Relaxed structures from a DFT study of F on C's site next to P on C's site in SiC (P63mc); 4H polytype

They can include metastable forms, forms that only their symmetry keeps from distorting, and reference structures, such as a clean host or a free molecule. Many lattices were held, and may come from another functional. Learned potentials proposed many of the starting structures, and made any amorphous part.

A supercell with the defect (46 C, 1 F, 1 P and 48 Si atoms), relaxed in r2SCAN:
96
Lattice="9.2337 5.3311 0 -9.2337 5.3311 0 0 5.3311 10.0772" pbc="T T T"
Si 0.003 0.012 0.012
Si -6.178 5.339 0.011
Si 6.134 5.349 0.024
Si 0.023 5.358 0.001
Si 1.55 8.005 0.031
Si 4.576 2.692 0.056
Si -1.558 8.037 0.075
C -3.101 5.354 1.849
C -1.528 2.679 1.876
C 1.556 2.676 1.862
C -6.166 5.334 1.896
C 0.035 5.349 1.869
C 3.08 5.34 1.881
C 6.159 5.338 1.898
C -4.632 7.992 1.927
C -1.537 8.004 1.945
C 1.548 7.997 1.916
C 4.592 8.014 1.855
C 0.011 10.665 1.884
Si -1.535 4.512 2.421
Si 6.117 7.122 2.422
Si 0.048 1.765 2.46
Si 1.547 4.445 2.512
Si 4.602 4.439 2.503
Si -4.619 4.452 2.507
Si -6.159 7.105 2.534
Si -3.082 7.112 2.538
Si 0.011 7.109 2.541
Si 3.08 7.11 2.529
Si -1.517 9.779 2.513
Si 1.542 9.773 2.535
C -1.537 4.506 4.268
C 6.121 7.13 4.273
C 0.042 12.432 4.33
C 1.55 4.439 4.403
C -6.151 7.101 4.419
C -3.074 7.093 4.432
C 0.011 7.086 4.435
C 3.085 7.108 4.423
C -4.628 9.765 4.392
C -1.508 9.763 4.39
C 1.539 9.772 4.424
C 4.618 9.773 4.401
Si 7.703 8.025 4.513
Si -3.066 10.68 4.803
Si -3.072 5.305 5.041
Si -0.002 5.294 5.034
Si 3.077 5.335 5.038
Si -7.676 8.006 5.035
Si -4.606 7.988 5.044
Si -1.53 7.979 5.044
Si 4.616 8.011 5.034
Si 0.005 10.681 5.049
Si 3.08 10.659 5.042
Si 1.536 7.994 5.053
F 7.659 8.162 6.104
C -0.04 5.183 6.937
C -1.504 7.93 6.931
C -4.589 7.968 6.931
C 1.507 7.975 6.934
C 4.573 8.032 6.928
C 6.171 10.58 6.939
C -6.196 10.658 6.924
C 0.026 10.707 6.927
C 3.09 10.652 6.922
C 1.628 13.327 6.905
P -2.94 10.806 6.95
Si -6.123 8.887 7.549
Si -0.011 8.915 7.547
Si 1.576 11.563 7.543
Si -1.529 6.134 7.56
Si 1.476 6.173 7.552
Si -3.039 8.721 7.608
Si 3.051 8.898 7.552
Si 4.637 11.495 7.552
Si -4.801 11.658 7.621
Si 6.118 8.803 7.735
Si 0.076 14.024 7.701
Si -1.21 12.024 7.759
C 1.524 6.229 9.446
C -6.159 8.904 9.446
C -0.007 8.91 9.444
C 3.062 8.902 9.447
C 1.551 11.576 9.442
C 4.614 11.564 9.446
C -1.545 6.213 9.46
C -3.078 8.883 9.472
C -4.657 11.588 9.483
C 6.09 8.92 9.595
C -1.517 11.601 9.551
C 0.017 14.241 9.556
Si -3.085 10.695 10.046
Si -4.635 8.008 10.058
Si -1.527 7.999 10.06
Si 1.534 8.013 10.051
Si 3.077 10.676 10.066

A supercell with the defect (46 C, 1 F, 1 P and 48 Si atoms), relaxed in HSE06:
96
Lattice="9.2337 5.3311 0 -9.2337 5.3311 0 0 5.3311 10.0772" pbc="T T T"
Si 0.003 0.013 0.011
Si -6.179 5.34 0.011
Si 0.022 5.359 0
Si 6.133 5.35 0.025
Si 1.549 8.005 0.031
Si 4.575 2.693 0.057
Si -1.56 8.038 0.073
C -3.101 5.354 1.848
C -1.528 2.679 1.877
C 1.556 2.676 1.861
C -6.166 5.334 1.897
C 0.035 5.349 1.869
C 3.079 5.34 1.88
C 6.159 5.338 1.901
C -4.632 7.991 1.928
C -1.537 8.004 1.945
C 1.547 7.997 1.916
C 4.591 8.014 1.855
C 0.011 10.665 1.884
Si -1.535 4.512 2.419
Si 6.117 7.123 2.421
Si 0.048 1.765 2.459
Si 1.547 4.445 2.512
Si 4.601 4.439 2.503
Si -4.619 4.452 2.507
Si -6.16 7.104 2.534
Si -3.082 7.112 2.537
Si 0.011 7.109 2.541
Si 3.079 7.11 2.528
Si -1.516 9.779 2.513
Si 1.542 9.773 2.535
C -1.537 4.507 4.268
C 6.12 7.131 4.273
C 0.043 12.431 4.329
C 1.55 4.439 4.403
C -6.151 7.101 4.419
C -3.074 7.092 4.432
C 0.011 7.086 4.435
C 3.085 7.109 4.423
C -4.629 9.764 4.392
C -1.507 9.763 4.391
C 1.538 9.772 4.424
C 4.618 9.773 4.401
Si 7.703 8.026 4.514
Si -3.066 10.68 4.799
Si -3.072 5.305 5.042
Si -0.002 5.294 5.034
Si 3.077 5.335 5.038
Si -7.676 8.005 5.033
Si -4.606 7.987 5.043
Si -1.53 7.979 5.044
Si 4.616 8.011 5.035
Si 0.005 10.681 5.049
Si 3.08 10.658 5.041
Si 1.536 7.993 5.053
F 7.664 8.159 6.104
C -0.04 5.18 6.938
C -1.503 7.929 6.932
C -4.587 7.967 6.931
C 1.507 7.975 6.935
C 4.573 8.033 6.928
C 6.172 10.578 6.941
C -6.196 10.658 6.924
C 0.026 10.707 6.928
C 3.09 10.652 6.922
P -2.938 10.808 6.95
C 1.63 13.327 6.905
Si -0.01 8.915 7.548
Si 1.577 11.563 7.542
Si -1.529 6.133 7.561
Si 1.475 6.172 7.551
Si -3.037 8.719 7.609
Si -6.121 8.886 7.55
Si 3.052 8.898 7.552
Si 4.639 11.493 7.552
Si -4.802 11.66 7.622
Si 6.124 8.798 7.738
Si 0.079 14.025 7.7
Si -1.206 12.025 7.76
C 1.524 6.23 9.446
C -6.16 8.905 9.446
C -0.008 8.911 9.445
C 3.062 8.903 9.447
C 1.55 11.577 9.441
C 4.613 11.565 9.446
C -1.546 6.213 9.461
C -3.078 8.883 9.473
C -4.658 11.588 9.483
C -1.518 11.601 9.55
C 6.087 8.922 9.6
C 0.015 14.241 9.555
Si -3.086 10.696 10.044
Si -4.636 8.009 10.058
Si -1.528 8 10.061
Si 1.534 8.013 10.051
Si 3.077 10.677 10.065

A supercell with the defect (46 C, 1 F, 1 P and 48 Si atoms), relaxed in PBEsol:
96
Lattice="9.2337 5.3311 0 -9.2337 5.3311 0 0 5.3311 10.0772" pbc="T T T"
Si -0.002 0.011 0.008
Si -6.181 5.339 0.01
Si 0.027 5.351 0.007
Si 6.132 5.353 0.023
Si 1.545 8.003 0.026
Si 4.571 2.693 0.056
Si -1.562 8.035 0.063
C -3.1 5.352 1.849
C -1.528 2.678 1.878
C 1.554 2.673 1.868
C -6.165 5.333 1.895
C 0.039 5.345 1.873
C 3.081 5.339 1.88
C 6.162 5.334 1.897
C -4.631 7.99 1.928
C -1.538 7.999 1.938
C 1.546 7.996 1.913
C 4.589 8.015 1.852
C 0.013 10.664 1.885
Si -1.534 4.508 2.422
Si 6.118 7.122 2.416
Si 0.042 1.767 2.471
Si 1.55 4.443 2.516
Si 4.604 4.439 2.501
Si -4.618 4.452 2.507
Si -6.16 7.102 2.536
Si -3.082 7.111 2.537
Si 0.011 7.107 2.54
Si 3.08 7.11 2.528
Si -1.515 9.775 2.509
Si 1.544 9.771 2.534
C -1.535 4.507 4.276
C 6.114 7.127 4.266
C 1.553 4.439 4.404
C -6.151 7.1 4.42
C -3.072 7.097 4.43
C 0.013 7.085 4.434
C 3.088 7.108 4.422
C -4.627 9.764 4.392
C -1.503 9.76 4.39
C 1.543 9.77 4.423
C 4.622 9.775 4.399
C 0.034 12.433 4.356
Si 7.69 8.027 4.533
Si -3.064 10.678 4.797
Si -3.072 5.316 5.038
Si 0.001 5.296 5.035
Si 3.081 5.335 5.038
Si -7.675 8.007 5.04
Si -4.607 7.99 5.044
Si -1.527 7.979 5.044
Si 4.619 8.01 5.031
Si 0.01 10.671 5.048
Si 3.083 10.658 5.041
Si 1.54 7.991 5.053
F 7.538 8.173 6.148
C -0.04 5.18 6.935
C -1.497 7.93 6.931
C -4.592 7.982 6.93
C 1.521 7.965 6.935
C 4.597 8.043 6.924
C 6.164 10.612 6.931
C -6.189 10.662 6.922
C 0.049 10.675 6.925
C 3.096 10.656 6.921
C 1.614 13.333 6.907
P -2.918 10.819 6.955
Si 1.479 6.169 7.549
Si -6.126 8.894 7.547
Si 0.002 8.895 7.548
Si 4.635 11.509 7.55
Si 1.587 11.565 7.544
Si -1.526 6.14 7.558
Si -3.035 8.725 7.61
Si 3.062 8.9 7.552
Si -4.794 11.667 7.623
Si 6.102 8.877 7.727
Si 0.043 14.027 7.687
Si -1.135 11.944 7.759
C 1.522 6.228 9.444
C -6.166 8.906 9.442
C -0.007 8.907 9.445
C 3.06 8.902 9.446
C 1.549 11.574 9.44
C 4.611 11.568 9.443
C -1.549 6.214 9.456
C -3.08 8.883 9.474
C -4.658 11.589 9.485
C -1.517 11.591 9.548
C 0.005 14.234 9.544
C 6.085 8.919 9.585
Si -3.089 10.692 10.045
Si -4.641 8.01 10.056
Si -1.528 7.999 10.061
Si 1.532 8.009 10.054
Si 3.079 10.675 10.066

A supercell with the defect (46 C, 1 F, 1 P and 48 Si atoms), relaxed in RPBE:
96
Lattice="9.2337 5.3311 0 -9.2337 5.3311 0 0 5.3311 10.0772" pbc="T T T"
Si -0.001 0.013 0.009
Si -6.181 5.339 0.01
Si 0.025 5.353 0.004
Si 6.132 5.353 0.023
Si 1.547 8.004 0.027
Si 4.572 2.693 0.057
Si -1.562 8.036 0.065
C -3.102 5.353 1.848
C -1.528 2.679 1.88
C 1.556 2.675 1.864
C -6.166 5.334 1.896
C 0.038 5.347 1.871
C 3.081 5.34 1.881
C 6.161 5.335 1.899
C -4.631 7.99 1.929
C -1.538 8.001 1.941
C 1.546 7.997 1.915
C 4.589 8.016 1.853
C 0.012 10.664 1.884
Si -1.535 4.512 2.42
Si 6.115 7.121 2.417
Si 0.046 1.765 2.464
Si 1.549 4.445 2.514
Si 4.603 4.439 2.503
Si -4.619 4.452 2.508
Si -6.16 7.103 2.536
Si -3.082 7.111 2.538
Si 0.01 7.108 2.541
Si 3.08 7.11 2.529
Si -1.516 9.777 2.511
Si 1.543 9.772 2.535
C -1.536 4.51 4.272
C 6.114 7.128 4.269
C 0.041 12.431 4.343
C 1.551 4.44 4.403
C -6.151 7.1 4.419
C -3.073 7.095 4.432
C 0.013 7.086 4.435
C 3.087 7.109 4.423
C -4.629 9.764 4.393
C -1.504 9.761 4.391
C 1.541 9.771 4.423
C 4.62 9.775 4.4
Si 7.697 8.026 4.509
Si -3.065 10.678 4.801
Si -3.073 5.312 5.04
Si 0 5.296 5.036
Si 3.079 5.335 5.038
Si -7.675 8.007 5.036
Si -4.607 7.989 5.044
Si -1.528 7.98 5.044
Si 4.618 8.011 5.033
Si 0.008 10.675 5.048
Si 3.082 10.659 5.041
Si 1.539 7.993 5.053
F 7.595 8.159 6.128
C -0.041 5.178 6.937
C -1.499 7.929 6.931
C -4.591 7.975 6.931
C 1.517 7.969 6.935
C 4.594 8.041 6.926
C 6.168 10.595 6.936
C -6.191 10.661 6.922
C 0.035 10.688 6.926
C 3.092 10.655 6.922
C 1.619 13.333 6.904
P -2.925 10.815 6.957
Si -6.125 8.891 7.547
Si -0.003 8.903 7.547
Si 1.579 11.567 7.544
Si -1.528 6.138 7.559
Si 1.477 6.17 7.55
Si -3.036 8.723 7.609
Si 3.061 8.899 7.552
Si 4.637 11.502 7.551
Si -4.796 11.664 7.623
Si 6.124 8.84 7.734
Si 0.052 14.023 7.694
Si -1.162 11.977 7.763
C 1.522 6.229 9.444
C -6.165 8.906 9.442
C -0.007 8.908 9.444
C 3.061 8.902 9.446
C 1.549 11.575 9.441
C 4.612 11.567 9.444
C -1.548 6.215 9.458
C -3.08 8.884 9.474
C -4.658 11.588 9.485
C 0.007 14.238 9.549
C 6.085 8.92 9.593
C -1.519 11.593 9.552
Si -3.089 10.693 10.044
Si -4.64 8.01 10.055
Si -1.528 8 10.061
Si 1.533 8.011 10.052
Si 3.078 10.676 10.066
